Relaxed surfaces of ZnSiP2 (I-42d)

Miller indices refer to the conventional cell with roughly a = 5.4 Å, c = 10.4 Å. A slab's termination, or an adsorbate's site, needn't be the most stable one. Unless it was free, the lattice is the bulk crystal's, which may come from another functional.

A (110) slab (12 P, 6 Si and 6 Zn atoms), relaxed in r2SCAN+rVV10:
24
Lattice="6.4025 0 0 -1.9546 6.0969 0 0 0 23.5134" pbc="T T F"
P 2.294 5.396 6.582
P -0.064 2.247 6.958
Si 6.047 0.087 7.417
Zn 2.048 3.246 7.387
Zn 1.4 6.035 8.743
P -0.844 5.276 8.806
Si -0.912 3.025 8.874
P 3.377 2.274 9.018
P 0.156 2.317 10.745
P 2.321 5.235 10.804
Zn -1.88 6.076 10.807
Si 2.298 2.99 10.859
P 3.298 2.187 12.709
Zn -0.902 3.027 12.706
Si 1.321 6.038 12.654
P -0.821 5.366 12.769
P 2.4 5.322 14.496
Si -1.89 6.074 14.639
P 0.133 2.227 14.707
Zn 2.377 2.986 14.77
Zn 3.026 0.198 16.127
Si 5.07 3.135 16.097
P -1.041 5.296 16.555
P 3.271 2.348 16.932

A (102) slab (24 P, 12 Si and 12 Zn atoms), relaxed in r2SCAN+rVV10:
48
Lattice="5.3365 0 0 0 14.8635 0 0 0 23.3627" pbc="T T F"
P 3.96 1.959 6.613
P 4.106 5.53 6.776
P 3.775 12.967 6.763
P 3.93 9.118 6.964
Zn 5.001 14.846 7.326
Si 5.011 3.612 7.424
Zn 5.06 11.164 7.38
Si 5.069 7.346 7.542
Zn 2.831 1.758 8.746
Si 2.809 12.931 8.731
Zn 2.746 5.47 8.797
P 1.338 3.611 8.899
P 1.442 7.392 8.886
Si 2.726 9.249 8.859
P 1.489 11.093 8.867
P 1.431 14.729 8.878
P 4.174 1.725 10.711
P 3.981 9.182 10.739
P 4.053 12.953 10.651
Si 0.106 14.719 10.72
Si 0.102 3.578 10.79
P 4.085 5.37 10.754
Zn 0.052 7.317 10.825
Zn 0.092 11.047 10.767
Zn 2.721 1.682 12.538
P 1.417 3.63 12.608
Si 2.77 5.421 12.572
Si 2.775 9.144 12.643
Zn 2.76 12.817 12.596
P 1.313 14.681 12.624
P 1.506 7.275 12.651
P 1.385 10.91 12.712
P 4.11 1.607 14.476
P 4.006 5.389 14.464
P 4.099 9.134 14.485
P 4.157 12.77 14.495
Si 0.058 14.614 14.504
Zn 0.078 3.529 14.566
Zn 0.162 7.242 14.616
Si 0.14 10.932 14.632
Si 2.401 1.653 15.821
Si 2.343 5.387 15.939
Zn 2.332 9.017 16.037
Zn 2.392 12.699 15.983
P 1.261 14.745 16.399
P 1.438 3.47 16.586
P 1.107 10.896 16.6
P 1.291 7.041 16.75

A (100) slab (32 P, 16 Si and 16 Zn atoms), relaxed in r2SCAN+rVV10:
64
Lattice="10.3447 0 0 0 10.6729 0 0 0 24.6129" pbc="T T F"
P 9.728 0.833 6.888
P 3.203 1.835 6.888
P 1.783 3.606 7.02
P 0.803 9.735 7.02
Si 2.358 0.197 8.32
Si 0.228 2.471 8.32
Si 2.81 5.453 8.265
Si 10.121 7.888 8.265
Zn 8.179 0.246 8.478
Zn 4.752 2.423 8.478
Zn 8.505 6.01 8.497
Zn 4.426 7.331 8.497
P 9.1 3.876 9.405
P 3.831 9.465 9.405
P 1.293 6.671 9.452
P 6.465 1.334 9.593
P 3.933 4.166 9.705
P 6.465 6.671 9.665
P 8.998 9.175 9.705
P 1.293 1.334 9.875
Si 7.78 2.701 10.868
Zn 0.034 5.333 10.891
Zn 2.552 8.008 10.891
Si 5.151 10.64 10.868
Zn 2.693 2.732 11.043
Si 5.257 5.326 11.024
Si 7.673 8.016 11.024
Zn 10.238 10.609 11.043
P 6.516 3.951 12.228
P 6.414 9.39 12.228
P 3.919 1.233 12.315
P 9.011 1.435 12.315
P 3.839 6.569 12.298
P 9.092 6.772 12.298
P 1.344 4.054 12.385
P 1.242 9.287 12.385
Si 0.085 2.679 13.589
Zn 7.865 5.272 13.57
Zn 5.066 8.069 13.57
Si 2.501 10.662 13.589
Zn 5.206 2.671 13.722
Si 2.608 5.303 13.745
Si 10.323 8.038 13.745
Zn 7.725 10.67 13.722
P 6.465 6.671 14.738
P 1.293 1.334 14.948
P 9.105 3.839 14.908
P 3.826 9.502 14.908
P 1.293 6.671 15.02
P 6.465 1.334 15.161
P 3.928 4.129 15.208
P 9.003 9.212 15.208
Zn 9.599 0.674 16.115
Zn 3.332 1.994 16.115
Zn 9.924 5.582 16.135
Zn 3.006 7.759 16.135
Si 4.949 0.117 16.348
Si 7.982 2.552 16.348
Si 5.4 5.534 16.293
Si 7.53 7.808 16.293
P 6.956 4.398 17.593
P 5.975 8.943 17.593
P 8.375 6.17 17.725
P 4.556 7.172 17.725

A (103) slab (32 P, 16 Si and 16 Zn atoms), relaxed in r2SCAN+rVV10:
64
Lattice="5.3365 0 0 0 19.0608 0 0 0 25.5249" pbc="T T F"
P 2.104 5.306 7.356
P 3.871 0.067 7.453
P 1.369 9.198 7.648
Si 4.653 17.036 7.855
Si 2.558 7.367 8.048
P 1.164 13.169 8.039
Zn 4.879 1.99 8.217
Zn 2.433 11.245 8.34
P 3.706 4.107 8.442
Zn 2.488 14.935 8.769
P 1.336 17.03 8.77
Zn 0.221 5.461 8.911
Si 2.564 18.882 9.236
P 4.267 7.351 9.374
Si 0.153 9.195 9.554
P 1.345 1.683 9.723
P 4.217 11.009 9.814
Si 0.182 12.859 9.995
Si 2.664 3.438 10.341
P 4.092 14.585 10.452
Zn 5.315 16.563 10.706
P 1.36 5.13 10.898
P 3.858 18.432 11.067
Zn 2.765 6.984 11.2
P 1.358 8.833 11.426
Zn 5.321 1.138 11.571
Zn 2.824 10.659 11.708
P 1.411 12.534 11.896
P 4.001 2.998 12.095
Si 2.771 14.274 12.249
P 1.472 16.131 12.495
Si 5.329 4.743 12.617
Si 2.66 17.985 12.908
P 4.14 6.598 13.03
Si 0.103 8.455 13.276
P 1.333 0.67 13.43
P 4.08 10.195 13.629
Zn 0.156 12.07 13.817
Zn 2.653 2.53 13.954
P 4.026 13.896 14.099
Zn 0.097 15.745 14.325
P 1.189 4.297 14.458
P 4.028 17.599 14.627
Zn 2.647 6.166 14.818
P 1.423 8.144 15.073
Si 5.333 0.23 15.184
Si 2.85 9.87 15.53
P 1.549 11.72 15.711
P 4.013 1.985 15.802
Si 2.821 13.533 15.971
P 1.599 15.378 16.151
Si 5.232 3.847 16.289
Zn 2.889 17.268 16.614
P 4.004 5.699 16.755
Zn 5.156 7.794 16.756
P 1.038 18.622 17.083
Zn 5.101 11.483 17.185
Zn 2.21 1.678 17.308
P 3.833 9.56 17.486
Si 5.226 15.362 17.477
Si 1.985 5.693 17.669
P 4.037 13.531 17.877
P 1.203 3.601 18.072
P 4.772 17.422 18.168

A (110) slab (20 P, 10 Si and 10 Zn atoms), relaxed in r2SCAN+rVV10 with the first 16 atoms held:
40
Lattice="6.4025 0 0 -1.9546 6.0969 0 0 0 31.0602" pbc="T T F"
P 3.227 2.23 12.63
Si 3.201 0 12.7
Zn -0.977 3.048 12.7
P -0.869 5.391 12.77
P 2.332 5.391 14.517
Si 0 0 14.587
Zn 2.224 3.048 14.587
P 0.026 2.23 14.657
P -0.951 5.278 16.404
Zn 3.201 0 16.473
P 3.31 2.343 16.543
Si -0.977 3.048 16.473
P 0.109 2.343 18.29
Zn 0 0 18.36
Si 2.224 3.048 18.36
P 2.25 5.278 18.43
P 2.201 5.459 6.585
P -0.151 2.294 6.934
Si 5.966 0.136 7.406
Zn 1.957 3.298 7.352
P -0.927 5.319 8.8
Zn 1.318 6.081 8.764
Si 5.402 3.067 8.851
P 3.286 2.326 8.976
P 0.068 2.359 10.72
Zn 0.004 0.017 10.81
Si 2.204 3.04 10.81
P 2.242 5.288 10.832
P 3.219 2.239 20.229
Zn -0.973 3.065 20.25
P -0.909 5.408 20.341
Si 1.227 6.089 20.25
P 2.309 5.375 22.084
Si 6.379 0.018 22.209
P 0.05 2.27 22.26
Zn 2.295 3.033 22.297
Zn 2.934 0.25 23.708
Si 4.989 3.185 23.654
P -1.128 5.342 24.126
P 3.179 2.41 24.475
